Relaxed surfaces of TiNb2C3 (Immm)

Miller indices refer to the conventional cell with roughly a = 3.1 Å, b = 4.4 Å, c = 9.4 Å. A slab's termination, or an adsorbate's site, needn't be the most stable one. Unless it was free, the lattice is the bulk crystal's, which may come from another functional.

A (010) slab with H added as an adsorbate (C24HNb16Ti8), relaxed in r2SCAN with the first 24 atoms held:
49
Lattice="6.2749 0 0 0 9.4077 0 0 0 21.4266" pbc="T T F"
C 1.569 1.538 6.131
C 4.706 1.538 6.131
C 1.569 4.704 6.104
C 4.706 4.704 6.104
C 1.569 7.87 6.131
C 4.706 7.87 6.131
Ti 0 0 6.264
Ti 3.137 0 6.264
Nb 0 3.129 6.263
Nb 3.137 3.129 6.263
Nb 0 6.279 6.263
Nb 3.137 6.279 6.263
C 0 0 8.342
C 3.137 0 8.342
C 0 3.175 8.298
C 3.137 3.175 8.298
C 0 6.233 8.298
C 3.137 6.233 8.298
Nb 1.569 1.535 8.411
Nb 4.706 1.535 8.411
Ti 1.569 4.704 8.387
Ti 4.706 4.704 8.387
Nb 1.569 7.873 8.411
Nb 4.706 7.873 8.411
Nb 0 3.179 10.504
Nb 3.137 3.167 10.512
Nb 0 6.24 10.507
Nb 3.137 6.241 10.495
Ti 0 9.405 10.53
Ti 3.137 9.4 10.525
C 1.57 1.523 10.624
C 4.705 1.523 10.624
C 1.569 4.704 10.582
C 4.705 4.704 10.582
C 1.568 7.879 10.623
C 4.707 7.879 10.623
Nb 1.589 1.536 12.646
Nb 4.685 1.536 12.646
Ti 1.609 4.734 12.639
Ti 4.666 4.734 12.639
Nb 1.565 7.83 12.654
Nb 4.71 7.83 12.654
C 3.137 3.157 12.792
C 0 6.245 12.787
C 3.137 6.227 12.796
C 0 9.391 12.818
C 3.137 9.401 12.842
C 0 3.144 12.899
H 6.274 3.677 13.89
